Relaxed structures from a DFT study of interstitial H in amorphous In-Ga-Zn oxide (In:Ga:Zn = 1:3:2)

They can include metastable forms and reference structures, such as a clean host or a free molecule. Learned potentials proposed many of the starting structures, and made any amorphous part.

A periodic cell (Ga36HIn12O96Zn24, charge +1), relaxed in r2SCAN:
169
Lattice="12.777 0 0 0 12.777 0 0 0 12.777" pbc="T T T"
O 10.278 9.085 0.161
O 10.32 1.178 0.32
Ga 6.799 2.583 0.313
O 2.803 7.17 0.281
O 8.706 11.316 0.287
O 0.511 9.412 0.392
O 0.555 12.625 0.419
O 5.18 8.359 0.73
Ga 2.378 5.147 0.812
O 3.607 0.886 1.035
O 1.447 3.191 1.107
O 3.18 10.116 1.144
Zn 1.388 10.984 1.116
Ga 7.377 12.294 1.22
Zn 8.273 5.091 1.322
In 11.764 5.663 1.327
O 9.805 6.303 1.281
O 5.792 11.413 1.299
Zn 1.689 1.058 1.486
Ga 6.809 7.837 1.583
Ga 3.515 8.381 1.594
O 6.628 5.993 1.652
Zn 11.429 0.559 1.845
Zn 4.229 2.726 1.819
O 3.788 4.663 1.864
O 1.006 5.879 1.901
In 9.635 10.118 1.901
O 6.199 2.467 2.054
O 11.265 11.411 2.255
In 4.05 11.912 2.35
O 8.074 8.927 2.534
H 12.019 8.665 2.633
Ga 0.46 3.329 2.675
O 8.612 3.789 2.702
O 11.525 4.017 2.674
O 0.269 1.482 2.819
O 8.101 11.916 2.886
O 1.949 12.049 2.855
In 5.039 5.855 3.123
O 3.338 7.461 3.139
O 11.325 8.968 3.239
O 10.245 1.247 3.259
Ga 10.117 3.021 3.361
Ga 7.065 3.18 3.502
O 6.062 7.788 3.53
O 3.375 2.314 3.648
O 5.306 0.024 3.822
O 3.885 10.34 3.8
Ga 11.864 10.793 3.861
In 1.572 6.378 3.966
Ga 6.718 11.729 4.116
O 1.13 4.158 4.156
O 12.182 6.501 4.184
O 5.997 4.427 4.288
Zn 9.319 0.061 4.355
Zn 1.12 0.77 4.372
Ga 7.619 8.634 4.378
Zn 4.55 8.689 4.371
Ga 2.377 11.033 4.535
O 0.647 10.326 4.639
Ga 2.878 3.734 4.66
Ga 10.896 7.831 4.82
O 7.8 2.255 4.92
O 3.498 5.447 4.879
O 9.39 9.043 4.905
Zn 4.25 1.167 4.963
O 6.651 10.149 5.092
O 10.706 11.562 5.093
O 10.379 3.538 5.156
Ga 11.515 5.054 5.204
O 2.591 0.007 5.418
O 10.091 6.268 5.457
O 7.72 12.477 5.554
O 1.652 7.329 5.834
O 12.686 1.287 5.868
O 7.428 7.488 5.963
Ga 8.857 3.219 6.152
Zn 6.051 4.455 6.184
O 4.575 8.122 6.228
Zn 0.84 9.043 6.213
O 5.376 2.227 6.282
Ga 10.135 10.22 6.27
O 2.653 10.392 6.346
O 2.485 3.129 6.371
O 11.487 8.824 6.362
Ga 6.948 1.198 6.499
O 12.508 4.402 6.635
Ga 0.683 2.792 6.654
O 7.962 4.719 6.695
Ga 8.748 6.381 6.684
Ga 7.022 11.048 6.829
In 3.29 6.446 6.873
Ga 6.195 8.077 7.136
Ga 11.946 0.243 7.244
Ga 2.428 12.118 7.249
O 8.351 1.978 7.422
O 8.658 10.418 7.394
Zn 3.975 2.652 7.548
Ga 3.838 9.527 7.482
O 5.072 5.377 7.568
O 6.31 12.568 7.683
O 5.812 9.85 7.766
O 11.065 11.369 7.809
O 0.69 12.109 7.837
O 3.292 0.804 8.066
O 9.533 7.106 8.136
Zn 11.223 8.012 8.245
O 0.76 9.201 8.172
O 10.911 1.34 8.308
Zn 0.303 5.125 8.294
O 0.678 2.309 8.434
O 3.205 8.092 8.424
O 2.099 5.788 8.607
O 3.477 11.038 8.665
Ga 12.61 10.659 8.784
O 6.468 7.554 8.872
Zn 4.783 12.538 8.858
Ga 1.46 7.644 9.041
Zn 9.051 1.478 9.12
O 12.463 6.818 9.146
Ga 5.825 5.836 9.23
In 9.499 10.798 9.309
Zn 2.231 1.76 9.392
Ga 11.796 2.473 9.431
O 3.885 3.237 9.422
Zn 8.441 7.248 9.718
O 11.222 9.529 9.68
O 7.497 5.323 9.811
Zn 6.2 9.453 9.779
O 12.436 4.153 9.898
O 7.009 2.396 10.134
Zn 3.033 4.948 10.148
O 8.269 9.288 10.084
O 9.786 2.991 10.281
O 8.798 12.637 10.3
In 2.622 10.2 10.391
Ga 5.218 2.606 10.531
O 0.647 11.181 10.461
O 4.943 0.708 10.606
Ga 8.119 3.825 10.579
O 4.664 5.865 10.631
In 11.567 5.769 10.848
O 1.55 8.411 10.751
O 4.474 9.1 10.85
Zn 6.855 0.119 10.936
O 12.29 1.604 11.01
O 9.725 6.617 11.082
O 6.455 10.976 11.17
O 2.178 1.618 11.281
O 11.105 11.701 11.474
Ga 12.747 12.658 11.469
Zn 4.458 7.363 11.75
In 11.821 9.711 11.707
O 1.969 4.846 11.785
O 3.305 11.601 11.776
In 0.702 3.176 11.871
Zn 7.961 9.843 11.918
Ga 3.566 0.623 11.952
Ga 9.626 12.65 12.049
O 5.152 2.89 12.329
Zn 10.203 2.902 12.294
O 12.346 6.944 12.402
O 8.201 3.72 12.516
O 11.624 4.218 12.5
Ga 1.172 7.811 12.464
In 4.909 10.365 12.495
O 7.419 0.849 12.735
Ga 9.448 7.456 12.678
O 7.709 8.083 12.696

A periodic cell (Ga36HIn12O96Zn24, charge +1), relaxed in HSE06:
169
Lattice="12.777 0 0 0 12.777 0 0 0 12.777" pbc="T T T"
O 10.303 9.08 0.167
O 10.312 1.172 0.317
Ga 6.793 2.577 0.315
O 2.792 7.168 0.27
O 8.709 11.311 0.285
O 0.51 9.415 0.355
O 0.578 12.614 0.413
O 5.189 8.349 0.718
Ga 2.374 5.147 0.815
O 3.614 0.872 1.036
O 1.443 3.178 1.119
O 3.19 10.091 1.137
Zn 1.408 10.972 1.095
Ga 7.369 12.277 1.214
Zn 8.282 5.096 1.327
In 11.78 5.634 1.308
O 9.833 6.289 1.262
O 5.784 11.402 1.283
Zn 1.695 1.026 1.518
Ga 6.818 7.844 1.583
Ga 3.527 8.359 1.579
O 6.64 6.006 1.66
Zn 4.23 2.727 1.823
O 3.796 4.674 1.847
Zn 11.399 0.557 1.863
O 1.006 5.869 1.91
In 9.633 10.107 1.883
O 6.204 2.495 2.057
O 11.236 11.401 2.267
In 4.053 11.885 2.341
O 8.08 8.937 2.536
H 12.017 8.641 2.648
Ga 0.458 3.312 2.68
O 8.615 3.807 2.719
O 11.528 3.997 2.65
O 0.266 1.468 2.837
O 1.968 12.036 2.833
O 8.081 11.924 2.881
In 5.043 5.858 3.101
O 3.349 7.437 3.12
O 11.329 8.953 3.248
O 10.232 1.264 3.273
Ga 10.117 3.035 3.372
Ga 7.064 3.206 3.506
O 6.066 7.797 3.523
O 3.384 2.335 3.649
O 3.868 10.326 3.795
O 5.285 12.775 3.813
Ga 11.848 10.772 3.861
In 1.573 6.364 3.968
Ga 6.714 11.739 4.116
O 1.125 4.152 4.153
O 12.19 6.492 4.215
Zn 9.317 0.047 4.344
O 5.998 4.46 4.284
Zn 1.078 0.771 4.409
Ga 7.614 8.64 4.377
Zn 4.537 8.675 4.362
Ga 2.372 11.04 4.524
O 0.64 10.348 4.634
Ga 2.866 3.734 4.67
Ga 10.898 7.823 4.828
Zn 4.244 1.163 4.942
O 7.786 2.288 4.928
O 3.48 5.443 4.89
O 9.385 9.018 4.912
O 6.666 10.162 5.093
O 10.685 11.537 5.079
O 10.376 3.552 5.163
Ga 11.516 5.058 5.232
O 2.568 0.004 5.409
O 10.097 6.269 5.474
O 7.705 12.496 5.547
O 1.671 7.345 5.807
O 12.662 1.293 5.903
O 7.421 7.492 5.965
Ga 8.849 3.232 6.154
Zn 6.066 4.51 6.176
O 4.575 8.131 6.227
Zn 0.841 9.048 6.204
O 5.367 2.205 6.274
Ga 10.124 10.209 6.26
O 2.654 10.404 6.341
O 2.47 3.106 6.366
O 11.481 8.83 6.357
Ga 6.946 1.208 6.502
O 12.514 4.402 6.647
Ga 0.675 2.792 6.677
O 7.971 4.737 6.703
Ga 8.749 6.401 6.687
Ga 7.023 11.059 6.824
In 3.286 6.463 6.867
Ga 6.19 8.087 7.133
Ga 2.417 12.114 7.241
Ga 11.944 0.252 7.284
O 8.356 1.983 7.416
O 8.661 10.442 7.387
Zn 3.969 2.633 7.535
Ga 3.834 9.534 7.472
O 5.073 5.406 7.563
O 6.317 12.57 7.684
O 5.81 9.857 7.757
O 11.067 11.376 7.816
O 0.689 12.11 7.844
O 3.285 0.789 8.06
O 9.533 7.133 8.129
O 0.733 9.196 8.165
O 10.914 1.345 8.343
Zn 0.305 5.133 8.308
Zn 11.234 8.023 8.255
O 3.191 8.1 8.398
O 0.678 2.311 8.451
O 2.102 5.8 8.6
O 3.469 11.03 8.664
Ga 12.61 10.662 8.787
Zn 4.777 12.534 8.847
O 6.47 7.564 8.864
Ga 1.46 7.652 9.034
Zn 9.044 1.495 9.129
Ga 5.831 5.85 9.225
O 12.468 6.824 9.158
In 9.497 10.802 9.293
Zn 2.239 1.751 9.394
O 3.892 3.22 9.416
Ga 11.803 2.478 9.452
Zn 8.454 7.25 9.717
O 11.22 9.553 9.692
O 7.492 5.332 9.823
Zn 6.199 9.454 9.771
O 12.417 4.162 9.893
O 7.004 2.409 10.131
Zn 3.041 4.939 10.14
O 8.277 9.303 10.076
O 9.77 3 10.293
O 8.805 12.625 10.304
In 2.625 10.21 10.39
Ga 5.217 2.588 10.529
O 0.654 11.192 10.455
O 4.945 0.694 10.606
Ga 8.106 3.832 10.592
O 4.663 5.869 10.614
O 1.574 8.418 10.737
O 4.469 9.104 10.845
In 11.577 5.768 10.852
Zn 6.855 0.101 10.953
O 12.307 1.613 11.026
O 9.75 6.63 11.081
O 6.449 10.96 11.178
O 2.183 1.604 11.283
O 11.123 11.717 11.488
Ga 12.765 12.665 11.474
Zn 4.446 7.364 11.734
In 11.813 9.742 11.707
O 1.983 4.816 11.791
O 3.311 11.591 11.779
In 0.718 3.163 11.893
Zn 7.96 9.838 11.909
Ga 3.568 0.614 11.959
Ga 9.632 12.642 12.048
O 5.155 2.874 12.321
Zn 10.203 2.898 12.288
O 12.375 6.911 12.402
Ga 1.172 7.818 12.44
O 8.188 3.717 12.522
O 11.639 4.205 12.49
In 4.903 10.352 12.489
O 7.405 0.841 12.746
Ga 9.471 7.456 12.679
O 7.738 8.088 12.711

A periodic cell (Ga36HIn12O96Zn24, charge -1), relaxed in r2SCAN:
169
Lattice="12.777 0 0 0 12.777 0 0 0 12.777" pbc="T T T"
O 10.107 9.051 0.086
O 2.852 7.107 0.235
O 10.391 1.192 0.301
Ga 6.776 2.554 0.298
O 8.79 11.34 0.334
O 0.581 12.517 0.373
Ga 2.477 5.29 0.702
O 3.179 10.427 0.84
O 5.033 8.522 0.878
O 3.604 0.965 1.005
O 1.459 2.997 1.065
Zn 1.192 10.849 1.246
Ga 7.439 12.281 1.228
O 9.757 6.307 1.308
O 5.831 11.469 1.293
Zn 1.622 0.996 1.43
Zn 8.2 5.122 1.387
In 11.758 5.807 1.49
O 1.303 8.863 1.529
O 6.562 6.061 1.598
Ga 6.688 7.927 1.581
O 3.803 4.627 1.763
Ga 3.233 8.743 1.788
Zn 11.39 0.548 1.912
Zn 4.123 2.71 1.884
O 1.033 5.603 1.89
O 6.142 2.547 2.035
In 9.708 9.999 1.951
O 11.334 11.394 2.205
In 3.979 11.941 2.177
O 8.001 8.953 2.544
Ga 0.473 3.367 2.59
O 11.488 3.972 2.601
O 0.201 1.489 2.814
O 8.572 3.836 2.759
O 1.901 12.05 2.808
O 8.068 11.922 2.916
In 4.952 5.889 3.012
O 3.326 7.364 3.083
O 10.132 1.249 3.248
O 11.152 8.988 3.244
Ga 10.093 3.027 3.36
O 3.601 10.046 3.438
Ga 6.997 3.238 3.516
O 6.018 7.766 3.565
O 3.375 2.367 3.7
Ga 11.82 10.64 3.815
O 5.112 12.58 3.834
In 1.548 6.397 3.885
O 12.134 6.428 3.986
Ga 6.658 11.695 4.087
O 1.048 4.094 4.192
O 5.982 4.564 4.272
Zn 9.283 0.007 4.354
Zn 0.954 0.771 4.39
Zn 4.478 8.643 4.372
Ga 7.515 8.593 4.402
Ga 2.33 11.015 4.415
Ga 2.804 3.733 4.741
Ga 10.845 7.865 4.685
O 0.609 10.379 4.689
Zn 4.169 1.087 4.924
O 7.704 2.295 4.918
O 3.425 5.443 4.94
O 10.609 11.463 5.01
O 9.21 8.888 5.085
O 6.547 10.123 5.085
O 10.354 3.548 5.153
Ga 11.528 5.051 5.16
O 2.479 0.007 5.328
O 10.139 6.295 5.416
O 7.647 12.457 5.514
O 1.539 7.326 5.779
O 12.556 1.371 5.872
Zn 6.257 5.119 6.043
O 7.28 7.311 6.003
Ga 8.798 3.223 6.133
O 4.485 8.143 6.207
Zn 0.77 9.047 6.167
Ga 10.066 10.182 6.234
O 2.794 10.435 6.211
O 5.245 1.971 6.266
O 11.459 8.83 6.296
Ga 6.888 1.147 6.482
O 2.417 3.147 6.454
Ga 0.603 2.846 6.665
O 12.475 4.483 6.671
O 8.061 4.784 6.727
Ga 8.833 6.476 6.671
Ga 6.971 10.963 6.824
In 3.18 6.498 6.86
Ga 2.424 12.1 7.137
Ga 6.035 7.848 7.249
Ga 11.918 0.366 7.327
O 8.3 1.958 7.378
O 8.65 10.464 7.402
O 5.271 5.899 7.535
Ga 3.837 9.547 7.473
Zn 3.951 2.587 7.556
O 0.681 12.126 7.676
O 6.317 12.483 7.692
O 5.789 9.753 7.774
O 11.068 11.456 7.812
O 3.205 0.788 8.057
O 9.627 7.155 8.127
O 0.756 9.222 8.133
Zn 11.324 8.057 8.206
Zn 0.319 5.199 8.335
O 10.808 1.388 8.406
O 0.518 2.218 8.408
O 3.186 8.117 8.429
O 2.133 5.807 8.631
O 3.417 11.036 8.608
Ga 12.652 10.731 8.726
Zn 4.742 12.501 8.796
O 6.581 7.643 9.029
Zn 8.928 1.592 9.154
O 4.332 3.561 9.201
Ga 1.499 7.758 9.168
O 12.535 6.894 9.251
In 9.547 10.914 9.286
Zn 1.95 1.421 9.359
Ga 5.886 5.927 9.37
Ga 11.701 2.539 9.524
O 11.272 9.569 9.587
Zn 8.543 7.339 9.709
Zn 6.254 9.476 9.796
O 12.48 4.193 9.917
O 7.572 5.397 9.869
O 7.27 2.518 10.11
Zn 3.143 4.945 10.132
O 8.441 9.349 10.113
O 5.164 0.81 10.343
Ga 5.458 2.66 10.3
O 0.761 11.437 10.274
O 8.783 12.704 10.309
O 9.913 3.086 10.391
In 2.658 10.396 10.488
Ga 8.272 3.967 10.683
O 4.69 5.969 10.718
O 4.466 9.171 10.841
Zn 6.877 0.054 10.916
O 1.546 8.592 10.89
O 12.394 1.604 11.016
In 11.699 5.828 10.974
O 2.391 1.827 11.129
O 9.779 6.59 11.1
O 6.573 10.928 11.178
O 11.042 11.688 11.342
O 3.642 11.895 11.521
Ga 12.684 12.601 11.473
In 11.651 9.578 11.614
O 2.019 4.842 11.726
Ga 3.825 0.929 11.883
In 0.799 3.177 11.854
Zn 4.417 7.482 11.856
Zn 8.095 9.836 11.952
Ga 9.63 12.681 12.045
O 5.158 2.654 12.147
Zn 10.342 2.964 12.398
O 12.361 7.145 12.512
In 4.975 10.433 12.46
O 8.171 3.753 12.587
O 11.715 4.327 12.565
H 0.216 9.999 12.618
O 7.456 0.845 12.736
Ga 9.315 7.385 12.679
Ga 1.231 7.959 12.672
O 7.593 8.07 12.666

A periodic cell (Ga36HIn12O96Zn24, charge -1), relaxed in HSE06:
169
Lattice="12.777 0 0 0 12.777 0 0 0 12.777" pbc="T T T"
O 10.143 9.037 0.1
O 2.84 7.134 0.213
O 10.378 1.178 0.321
Ga 6.758 2.542 0.315
O 8.795 11.325 0.331
O 0.593 12.491 0.375
Ga 2.481 5.331 0.706
O 5.048 8.508 0.848
O 3.204 10.402 0.823
O 3.611 0.953 1.014
O 1.429 2.942 1.104
Zn 1.23 10.844 1.241
Ga 7.44 12.256 1.224
O 9.802 6.276 1.273
O 5.834 11.45 1.273
Zn 8.219 5.119 1.389
In 11.793 5.749 1.443
Zn 1.622 0.95 1.476
Ga 6.701 7.93 1.545
O 1.303 8.874 1.501
O 6.586 6.075 1.591
O 3.816 4.64 1.728
Ga 3.231 8.722 1.761
Zn 11.349 0.532 1.947
Zn 4.106 2.715 1.892
O 1.048 5.611 1.904
In 9.717 9.965 1.947
O 6.131 2.571 2.048
O 11.294 11.375 2.229
In 3.994 11.915 2.155
O 7.994 8.957 2.523
Ga 0.445 3.297 2.623
O 11.477 3.931 2.565
O 8.562 3.86 2.791
O 1.941 12.034 2.78
O 0.178 1.43 2.856
O 8.046 11.93 2.916
In 4.968 5.889 2.961
O 3.328 7.337 3.052
O 10.106 1.258 3.275
O 11.152 8.962 3.252
Ga 10.075 3.034 3.377
O 3.583 10.019 3.422
Ga 6.98 3.267 3.528
O 6.002 7.766 3.542
O 3.38 2.404 3.715
Ga 11.806 10.612 3.824
O 5.09 12.544 3.828
In 1.554 6.386 3.894
O 12.156 6.391 4.024
Ga 6.651 11.7 4.087
O 1.007 4.052 4.209
O 5.958 4.599 4.265
Zn 4.441 8.605 4.354
Ga 7.483 8.573 4.37
Ga 2.336 11.021 4.393
Zn 9.279 12.763 4.36
Zn 0.883 0.763 4.471
Ga 10.881 7.804 4.667
O 0.607 10.408 4.68
Ga 2.764 3.729 4.771
Zn 4.154 1.081 4.893
O 7.675 2.33 4.932
O 3.355 5.443 4.964
O 9.187 8.769 5.043
O 10.557 11.392 5
O 6.593 10.126 5.08
O 10.35 3.543 5.165
Ga 11.545 5.021 5.192
O 2.459 0.011 5.308
O 10.168 6.268 5.442
O 7.629 12.471 5.508
O 1.551 7.368 5.755
O 12.519 1.403 5.918
Zn 6.284 5.184 6.025
O 7.26 7.288 5.998
Ga 8.786 3.23 6.145
Ga 9.98 10.072 6.134
O 4.489 8.148 6.199
Zn 0.758 9.074 6.16
O 2.828 10.459 6.188
O 5.218 1.926 6.268
O 11.435 8.83 6.271
Ga 6.873 1.152 6.48
O 2.399 3.139 6.485
Ga 0.597 2.845 6.71
O 12.485 4.476 6.705
O 8.072 4.802 6.727
Ga 8.841 6.491 6.658
Ga 6.988 10.967 6.816
In 3.17 6.526 6.856
Ga 2.433 12.101 7.113
Ga 6.03 7.846 7.247
O 8.255 1.978 7.384
O 8.684 10.474 7.369
Ga 11.97 0.487 7.47
O 5.268 5.921 7.54
Ga 3.849 9.56 7.452
Zn 3.947 2.573 7.566
O 0.698 12.117 7.628
O 6.338 12.471 7.694
O 5.802 9.752 7.755
O 11.099 11.63 7.989
O 3.2 0.773 8.061
O 9.618 7.208 8.101
O 0.717 9.247 8.124
Zn 11.328 8.09 8.218
Zn 0.337 5.24 8.335
O 10.749 1.549 8.403
O 0.462 2.09 8.418
O 3.162 8.145 8.392
O 2.148 5.833 8.628
O 3.429 11.033 8.598
Ga 12.655 10.783 8.732
Zn 4.752 12.505 8.78
O 6.594 7.654 9.022
Zn 8.899 1.623 9.163
O 4.345 3.548 9.208
Ga 1.492 7.798 9.154
O 12.544 6.915 9.251
In 9.558 10.942 9.264
Zn 1.919 1.315 9.38
Ga 5.9 5.942 9.366
Ga 11.667 2.588 9.579
O 11.278 9.595 9.59
Zn 8.559 7.353 9.7
Zn 6.255 9.484 9.78
O 12.512 4.203 9.897
O 7.574 5.413 9.891
O 7.277 2.542 10.128
Zn 3.156 4.948 10.127
O 8.465 9.385 10.093
O 5.182 0.797 10.335
Ga 5.464 2.642 10.301
O 0.795 11.515 10.253
O 8.792 12.714 10.324
O 9.913 3.151 10.454
In 2.672 10.422 10.475
Ga 8.259 3.99 10.726
O 4.697 5.981 10.7
O 4.469 9.186 10.821
Zn 6.885 0.042 10.935
O 1.579 8.621 10.866
In 11.72 5.82 10.961
O 12.379 1.63 11.054
O 2.383 1.793 11.131
O 9.819 6.608 11.08
O 6.575 10.916 11.178
O 11.06 11.705 11.37
O 3.657 11.896 11.525
Ga 12.692 12.62 11.49
In 11.62 9.622 11.603
O 2.054 4.808 11.749
Zn 4.41 7.495 11.829
Ga 3.833 0.929 11.896
In 0.842 3.155 11.888
Zn 8.101 9.832 11.935
O 5.151 2.614 12.143
Ga 9.629 12.674 12.055
Zn 10.388 2.94 12.404
In 4.979 10.424 12.445
O 11.759 4.31 12.542
O 12.399 7.094 12.5
H 0.243 9.943 12.539
O 8.123 3.758 12.611
Ga 1.218 7.988 12.64
Ga 9.357 7.375 12.668
O 7.64 8.062 12.653
O 7.444 0.836 12.757

A periodic cell (Ga36HIn12O96Zn24, charge +1), relaxed in r2SCAN:
169
Lattice="12.777 0 0 0 12.777 0 0 0 12.777" pbc="T T T"
O 10.299 9.036 0.142
O 10.367 1.164 0.318
Ga 6.821 2.55 0.32
O 2.819 7.166 0.258
O 0.561 9.42 0.31
O 8.735 11.287 0.355
O 0.563 12.598 0.374
O 5.196 8.363 0.724
Ga 2.377 5.11 0.775
O 3.584 0.868 1.023
O 1.436 3.202 1.058
O 3.183 10.124 1.126
Zn 1.377 10.973 1.121
Zn 8.268 5.073 1.307
In 11.773 5.682 1.302
O 9.806 6.276 1.259
O 5.79 11.413 1.302
Ga 7.39 12.276 1.264
Zn 1.66 1.076 1.414
Ga 6.818 7.85 1.618
Ga 3.522 8.391 1.57
O 6.643 6.006 1.681
Zn 4.245 2.708 1.789
O 3.784 4.649 1.848
Zn 11.422 0.558 1.88
O 1.015 5.851 1.864
In 9.746 10.032 1.892
O 6.21 2.43 2.058
In 4.04 11.913 2.345
O 11.259 11.44 2.374
Ga 0.469 3.36 2.64
O 8.097 8.93 2.595
O 0.26 1.514 2.75
O 8.608 3.775 2.691
O 11.537 4.087 2.757
O 1.924 12.06 2.853
O 8.063 11.99 2.954
In 5.04 5.849 3.101
O 3.347 7.452 3.105
O 10.25 1.266 3.293
Ga 10.119 3.039 3.367
Ga 7.069 3.157 3.501
O 6.008 7.836 3.528
O 3.367 2.292 3.622
O 11.012 9.122 3.558
O 5.266 0.048 3.824
O 3.831 10.314 3.754
In 1.646 6.366 3.924
Ga 11.841 10.793 3.979
O 1.175 4.157 4.12
O 12.312 6.473 4.187
Ga 6.689 11.794 4.172
Zn 1.179 0.798 4.28
O 5.985 4.406 4.263
H 9.722 9.514 4.31
Zn 9.293 0.112 4.395
Zn 4.466 8.685 4.399
Ga 7.451 8.782 4.382
Ga 2.364 11.046 4.519
Ga 2.917 3.732 4.626
O 0.656 10.298 4.671
Ga 11.206 7.807 4.843
O 7.803 2.253 4.939
O 3.53 5.451 4.856
Zn 4.236 1.181 4.981
O 9.029 9.764 4.968
Ga 11.539 5.026 5.142
O 10.347 3.571 5.164
O 6.43 10.233 5.156
O 2.604 0 5.405
O 10.15 6.363 5.358
O 10.896 11.808 5.36
O 7.719 12.496 5.616
O 12.747 1.326 5.758
O 1.7 7.347 5.799
O 7.522 7.642 5.94
Ga 8.835 3.248 6.167
Zn 6.034 4.443 6.158
O 4.608 8.098 6.245
Zn 0.987 9.083 6.226
O 5.374 2.253 6.288
O 2.525 3.151 6.342
O 2.691 10.379 6.332
O 11.304 8.885 6.38
Ga 10.104 10.393 6.445
Ga 6.933 1.22 6.548
Ga 0.721 2.787 6.593
O 12.534 4.399 6.583
O 7.959 4.797 6.599
Ga 8.8 6.431 6.597
Ga 11.849 0.143 6.945
In 3.299 6.438 6.871
Ga 6.968 11.078 6.88
Ga 6.234 8.096 7.137
Ga 2.39 12.123 7.225
O 8.309 2.05 7.473
Ga 3.86 9.533 7.502
O 8.579 10.482 7.529
Zn 3.972 2.67 7.557
O 5.055 5.332 7.559
O 0.603 12.032 7.637
O 6.253 12.599 7.708
O 5.796 9.839 7.824
O 10.986 11.363 7.935
O 3.258 0.803 8.05
O 10.949 1.331 8.124
O 9.546 7.059 8.11
O 0.659 9.15 8.131
Zn 0.299 5.076 8.277
Zn 11.216 8.014 8.253
O 0.748 2.35 8.383
O 3.163 8.105 8.406
O 2.09 5.777 8.582
Ga 12.582 10.665 8.75
O 3.429 11.042 8.663
O 6.498 7.508 8.845
Zn 4.728 12.542 8.884
Ga 1.426 7.619 9.014
Zn 9.155 1.413 9.071
O 12.445 6.77 9.123
Ga 5.83 5.797 9.208
Ga 11.864 2.388 9.309
Zn 2.248 1.772 9.397
O 3.882 3.235 9.435
In 9.474 10.759 9.432
Zn 8.442 7.181 9.686
O 11.211 9.479 9.697
O 7.487 5.25 9.784
Zn 6.224 9.432 9.809
O 12.397 4.097 9.867
Zn 3.031 4.96 10.129
O 8.253 9.216 10.149
O 6.963 2.329 10.187
O 9.764 2.93 10.262
O 8.818 12.641 10.325
In 2.608 10.172 10.387
O 0.646 11.202 10.379
O 4.905 0.699 10.627
Ga 5.182 2.597 10.576
Ga 8.104 3.75 10.558
O 4.668 5.867 10.61
O 1.533 8.39 10.714
In 11.553 5.731 10.821
O 4.49 9.097 10.842
Zn 6.863 0.161 10.927
O 12.288 1.556 10.925
O 9.707 6.571 11.067
O 6.483 10.996 11.181
O 2.172 1.635 11.281
Ga 12.715 12.62 11.44
O 11.083 11.647 11.486
O 1.95 4.845 11.746
Zn 4.48 7.358 11.747
In 11.838 9.652 11.683
In 0.67 3.168 11.818
O 3.289 11.575 11.754
Ga 3.527 0.592 11.948
Zn 7.947 9.842 11.971
Ga 9.621 12.633 12.088
Zn 10.204 2.872 12.25
O 5.155 2.884 12.374
O 12.348 6.931 12.358
Ga 1.184 7.785 12.439
O 8.204 3.697 12.506
O 11.619 4.199 12.497
In 4.915 10.378 12.484
Ga 9.439 7.423 12.655
O 7.721 8.084 12.746
O 7.461 0.819 12.756
